Relaxed structures from a DFT study of Rh(C2H4)(CO)2 adsorbed on Rh(111)

They can include metastable forms and reference structures, such as a clean host or a free molecule. Learned potentials proposed many of the starting structures, and made any amorphous part.

A slab (C4H4O2Rh65), relaxed in rev-vdW-DF2 with the first 32 atoms held:
75
Lattice="10.7803 0 0 -5.3901 9.336 0 0 0 25" pbc="T T F"
Rh 0 1.556 6
Rh 2.695 1.556 6
Rh 5.39 1.556 6
Rh 8.085 1.556 6
Rh -1.347 3.89 6
Rh 1.347 3.89 6
Rh 4.043 3.89 6
Rh 6.738 3.89 6
Rh -2.695 6.224 6
Rh 0 6.224 6
Rh 2.695 6.224 6
Rh 5.39 6.224 6
Rh -4.043 8.558 6
Rh -1.348 8.558 6
Rh 1.348 8.558 6
Rh 4.043 8.558 6
Rh 1.347 0.778 8.2
Rh 4.043 0.778 8.2
Rh 6.738 0.778 8.2
Rh 9.433 0.778 8.2
Rh 0 3.112 8.2
Rh 2.695 3.112 8.2
Rh 5.39 3.112 8.2
Rh 8.085 3.112 8.2
Rh -1.347 5.446 8.2
Rh 1.347 5.446 8.2
Rh 4.043 5.446 8.2
Rh 6.738 5.446 8.2
Rh -2.695 7.78 8.2
Rh 0 7.78 8.2
Rh 2.695 7.78 8.2
Rh 5.39 7.78 8.2
Rh 2.689 0 10.364
Rh 5.384 0.001 10.363
Rh 8.089 0.001 10.369
Rh -1.343 2.335 10.385
Rh 1.327 2.333 10.384
Rh 4.027 2.338 10.366
Rh 6.741 2.339 10.361
Rh -0.008 4.67 10.366
Rh 2.686 4.671 10.364
Rh 5.39 4.675 10.36
Rh 8.081 4.672 10.371
Rh -1.362 7.005 10.369
Rh 1.34 7.007 10.365
Rh 4.045 7.021 10.375
Rh 6.733 7.001 10.359
Rh 5.377 9.331 10.352
Rh 2.704 1.569 12.541
Rh 5.379 1.565 12.526
Rh 8.048 1.569 12.526
Rh -1.368 3.927 12.543
Rh 1.345 3.916 12.528
Rh 4.032 3.9 12.53
Rh 6.72 3.866 12.523
Rh -0.011 6.236 12.534
Rh 2.686 6.23 12.529
Rh -4.034 8.595 12.541
Rh -1.323 8.584 12.528
Rh 1.332 8.562 12.532
Rh -2.687 6.227 12.644
Rh 5.347 6.209 12.597
Rh 3.999 8.576 12.567
Rh -0.009 1.587 12.668
C 6.717 7.023 13.888
C -0.447 1.707 14.651
Rh -5.26 9.215 14.745
O 6.517 7.216 15.092
O -0.86 2.59 15.328
H 3.04 9.283 15.945
H 3.787 7.592 15.999
C 3.922 8.668 16.135
C 4.998 9.165 16.87
H -0.412 0.846 17.266
H 5.726 8.482 17.315

A slab (C4H4O2Rh65), relaxed in rev-vdW-DF2 with the first 32 atoms held:
75
Lattice="10.7803 0 0 -5.3901 9.336 0 0 0 25" pbc="T T F"
Rh 0 1.556 6
Rh 2.695 1.556 6
Rh 5.39 1.556 6
Rh 8.085 1.556 6
Rh -1.347 3.89 6
Rh 1.347 3.89 6
Rh 4.043 3.89 6
Rh 6.738 3.89 6
Rh -2.695 6.224 6
Rh 0 6.224 6
Rh 2.695 6.224 6
Rh 5.39 6.224 6
Rh -4.043 8.558 6
Rh -1.348 8.558 6
Rh 1.348 8.558 6
Rh 4.043 8.558 6
Rh 1.347 0.778 8.2
Rh 4.043 0.778 8.2
Rh 6.738 0.778 8.2
Rh 9.433 0.778 8.2
Rh 0 3.112 8.2
Rh 2.695 3.112 8.2
Rh 5.39 3.112 8.2
Rh 8.085 3.112 8.2
Rh -1.347 5.446 8.2
Rh 1.347 5.446 8.2
Rh 4.043 5.446 8.2
Rh 6.738 5.446 8.2
Rh -2.695 7.78 8.2
Rh 0 7.78 8.2
Rh 2.695 7.78 8.2
Rh 5.39 7.78 8.2
Rh 5.393 0.002 10.364
Rh 8.086 0.008 10.397
Rh 10.762 0.002 10.373
Rh 1.326 2.327 10.374
Rh 4.036 2.333 10.362
Rh 6.742 2.327 10.381
Rh 9.421 2.327 10.374
Rh -0.015 4.665 10.366
Rh 2.685 4.673 10.36
Rh 5.382 4.669 10.367
Rh 8.08 4.665 10.362
Rh -1.355 7.004 10.362
Rh 1.346 7.012 10.366
Rh 4.034 7.019 10.383
Rh 6.725 7.007 10.362
Rh -2.711 9.334 10.366
Rh 0.024 1.574 12.528
Rh 2.684 1.561 12.526
Rh 5.347 1.557 12.529
Rh -1.363 3.919 12.534
Rh 1.338 3.89 12.526
Rh 4.023 3.891 12.527
Rh 6.714 3.912 12.525
Rh -2.704 6.228 12.526
Rh -0.016 6.223 12.529
Rh 2.67 6.207 12.524
Rh 5.387 6.208 12.527
Rh -4.029 8.544 12.534
Rh 1.304 8.546 12.531
Rh -1.362 8.559 12.527
Rh 8.023 1.587 12.697
Rh 4.037 8.509 12.698
C 7.859 1.701 14.65
Rh 9.764 1.002 14.716
C 4.037 8.336 14.653
O 7.125 1.927 15.544
O 3.865 7.589 15.548
H 0.19 3.119 15.848
H 1.415 0.935 15.854
C 0.429 1.014 16.322
C -0.258 2.237 16.318
H 0.178 0.226 17.035
H -1.063 2.436 17.028

A slab (C4H4O2Rh65), relaxed in rev-vdW-DF2 with the first 32 atoms held:
75
Lattice="10.7803 0 0 -5.3901 9.336 0 0 0 25" pbc="T T F"
Rh 0 1.556 6
Rh 2.695 1.556 6
Rh 5.39 1.556 6
Rh 8.085 1.556 6
Rh -1.347 3.89 6
Rh 1.347 3.89 6
Rh 4.043 3.89 6
Rh 6.738 3.89 6
Rh -2.695 6.224 6
Rh 0 6.224 6
Rh 2.695 6.224 6
Rh 5.39 6.224 6
Rh -4.043 8.558 6
Rh -1.348 8.558 6
Rh 1.348 8.558 6
Rh 4.043 8.558 6
Rh 1.347 0.778 8.2
Rh 4.043 0.778 8.2
Rh 6.738 0.778 8.2
Rh 9.433 0.778 8.2
Rh 0 3.112 8.2
Rh 2.695 3.112 8.2
Rh 5.39 3.112 8.2
Rh 8.085 3.112 8.2
Rh -1.347 5.446 8.2
Rh 1.347 5.446 8.2
Rh 4.043 5.446 8.2
Rh 6.738 5.446 8.2
Rh -2.695 7.78 8.2
Rh 0 7.78 8.2
Rh 2.695 7.78 8.2
Rh 5.39 7.78 8.2
Rh -0.001 4.678 10.349
Rh 2.695 9.333 10.349
Rh -0.002 0.018 10.381
Rh 2.689 0.008 10.361
Rh 5.393 0.006 10.364
Rh -1.349 2.335 10.36
Rh 1.339 2.346 10.375
Rh 4.041 2.339 10.366
Rh 6.74 2.339 10.377
Rh 2.68 4.661 10.399
Rh 5.377 4.67 10.364
Rh 8.076 4.666 10.37
Rh -4.042 7.003 10.363
Rh -1.345 6.995 10.368
Rh 1.349 7 10.37
Rh 4.04 7.002 10.367
Rh 2.708 1.535 12.523
Rh 5.361 1.541 12.532
Rh -1.34 3.907 12.546
Rh 4.079 3.897 12.54
Rh 0 6.233 12.536
Rh 2.706 6.248 12.534
Rh 5.401 6.227 12.529
Rh -2.699 6.265 12.534
Rh -4.047 8.558 12.53
Rh -1.344 8.556 12.525
Rh 1.351 8.569 12.526
Rh 4.04 8.572 12.528
Rh 0.017 1.533 12.584
Rh 8.076 1.538 12.606
Rh 1.378 3.896 12.664
Rh 6.734 3.906 12.662
C 8.089 3.108 13.931
C 1.692 3.585 14.645
Rh -0.179 3.181 14.751
O 8.358 3.053 15.13
O 2.664 3.661 15.324
H 10.057 0.88 16.02
H 1.116 1.064 15.953
C 0.147 1.529 16.148
C 0.055 2.713 16.878
H -0.894 3.012 17.329
H 0.953 3.2 17.262

A slab (C4H4O2Rh65), relaxed in rev-vdW-DF2 with the first 32 atoms held:
75
Lattice="10.7803 0 0 -5.3901 9.336 0 0 0 25" pbc="T T F"
Rh 0 1.556 6
Rh 2.695 1.556 6
Rh 5.39 1.556 6
Rh 8.085 1.556 6
Rh -1.347 3.89 6
Rh 1.347 3.89 6
Rh 4.043 3.89 6
Rh 6.738 3.89 6
Rh -2.695 6.224 6
Rh 0 6.224 6
Rh 2.695 6.224 6
Rh 5.39 6.224 6
Rh -4.043 8.558 6
Rh -1.348 8.558 6
Rh 1.348 8.558 6
Rh 4.043 8.558 6
Rh 1.347 0.778 8.2
Rh 4.043 0.778 8.2
Rh 6.738 0.778 8.2
Rh 9.433 0.778 8.2
Rh 0 3.112 8.2
Rh 2.695 3.112 8.2
Rh 5.39 3.112 8.2
Rh 8.085 3.112 8.2
Rh -1.347 5.446 8.2
Rh 1.347 5.446 8.2
Rh 4.043 5.446 8.2
Rh 6.738 5.446 8.2
Rh -2.695 7.78 8.2
Rh 0 7.78 8.2
Rh 2.695 7.78 8.2
Rh 5.39 7.78 8.2
Rh 5.38 0.005 10.361
Rh 8.077 0.001 10.367
Rh 1.34 2.336 10.362
Rh 4.041 2.344 10.366
Rh 9.42 2.339 10.362
Rh 6.729 2.351 10.383
Rh -0.016 4.666 10.366
Rh 2.698 4.67 10.364
Rh 5.391 4.676 10.397
Rh 8.067 4.67 10.373
Rh -1.37 6.995 10.374
Rh 1.341 7.001 10.362
Rh 4.047 6.995 10.381
Rh 6.726 6.995 10.373
Rh -2.711 9.333 10.366
Rh 5.384 9.333 10.362
Rh 5.364 1.539 12.524
Rh 8.082 1.54 12.527
Rh -0.009 1.56 12.526
Rh 2.679 1.555 12.529
Rh -1.335 3.876 12.534
Rh 1.333 3.891 12.527
Rh 3.999 3.878 12.531
Rh -2.672 6.242 12.528
Rh -0.011 6.229 12.526
Rh 2.652 6.225 12.529
Rh -4.058 8.587 12.534
Rh -1.358 8.558 12.526
Rh 1.328 8.559 12.527
Rh 4.018 8.579 12.525
Rh 6.731 3.842 12.697
Rh 5.327 6.255 12.697
C 5.161 6.366 14.649
C 6.73 3.667 14.652
Rh 7.066 5.668 14.716
O 6.556 2.917 15.545
O 4.424 6.589 15.542
H -1.283 5.602 15.86
H -2.516 7.782 15.858
C -2.271 5.678 16.326
C -2.961 6.898 16.324
H -2.521 4.887 17.036
H -3.768 7.092 17.034

A slab (C4H4O2Rh65), relaxed in rev-vdW-DF2 with the first 32 atoms held:
75
Lattice="10.7803 0 0 -5.3901 9.336 0 0 0 25" pbc="T T F"
Rh 0 1.556 6
Rh 2.695 1.556 6
Rh 5.39 1.556 6
Rh 8.085 1.556 6
Rh -1.347 3.89 6
Rh 1.347 3.89 6
Rh 4.043 3.89 6
Rh 6.738 3.89 6
Rh -2.695 6.224 6
Rh 0 6.224 6
Rh 2.695 6.224 6
Rh 5.39 6.224 6
Rh -4.043 8.558 6
Rh -1.348 8.558 6
Rh 1.348 8.558 6
Rh 4.043 8.558 6
Rh 1.347 0.778 8.2
Rh 4.043 0.778 8.2
Rh 6.738 0.778 8.2
Rh 9.433 0.778 8.2
Rh 0 3.112 8.2
Rh 2.695 3.112 8.2
Rh 5.39 3.112 8.2
Rh 8.085 3.112 8.2
Rh -1.347 5.446 8.2
Rh 1.347 5.446 8.2
Rh 4.043 5.446 8.2
Rh 6.738 5.446 8.2
Rh -2.695 7.78 8.2
Rh 0 7.78 8.2
Rh 2.695 7.78 8.2
Rh 5.39 7.78 8.2
Rh 1.342 2.342 10.342
Rh -0.002 0.011 10.362
Rh 2.699 0.008 10.374
Rh 5.383 0.007 10.372
Rh 8.077 0.008 10.361
Rh -1.352 2.341 10.366
Rh 4.037 2.334 10.362
Rh 6.735 2.342 10.35
Rh 0.01 4.667 10.388
Rh 2.693 4.658 10.374
Rh 5.372 4.661 10.383
Rh 8.08 4.669 10.368
Rh -1.346 6.998 10.351
Rh 1.348 7.003 10.378
Rh 4.029 7.001 10.374
Rh 6.73 7.004 10.358
Rh 2.657 1.527 12.548
Rh -0.013 1.569 12.534
Rh 8.065 1.571 12.527
Rh -1.366 3.901 12.534
Rh 6.719 3.888 12.532
Rh -2.708 6.235 12.523
Rh 5.405 6.238 12.519
Rh -0.042 6.255 12.526
Rh -4.083 8.548 12.528
Rh 1.364 8.575 12.53
Rh 4.046 8.59 12.52
Rh 5.401 1.567 12.618
Rh 1.299 3.907 12.625
Rh 2.683 6.302 12.56
Rh -1.356 8.54 12.634
Rh 4.034 3.917 12.669
C 4.081 0.734 13.934
C 2.725 4.601 14.148
O 2.709 5.698 14.717
Rh 2.584 2.782 14.764
O 3.931 0.931 15.135
H -0.048 2.972 15.495
C 0.866 3.232 16.034
H 0.948 4.277 16.342
H 1.377 1.187 16.542
C 1.648 2.243 16.633
H 2.365 2.485 17.422
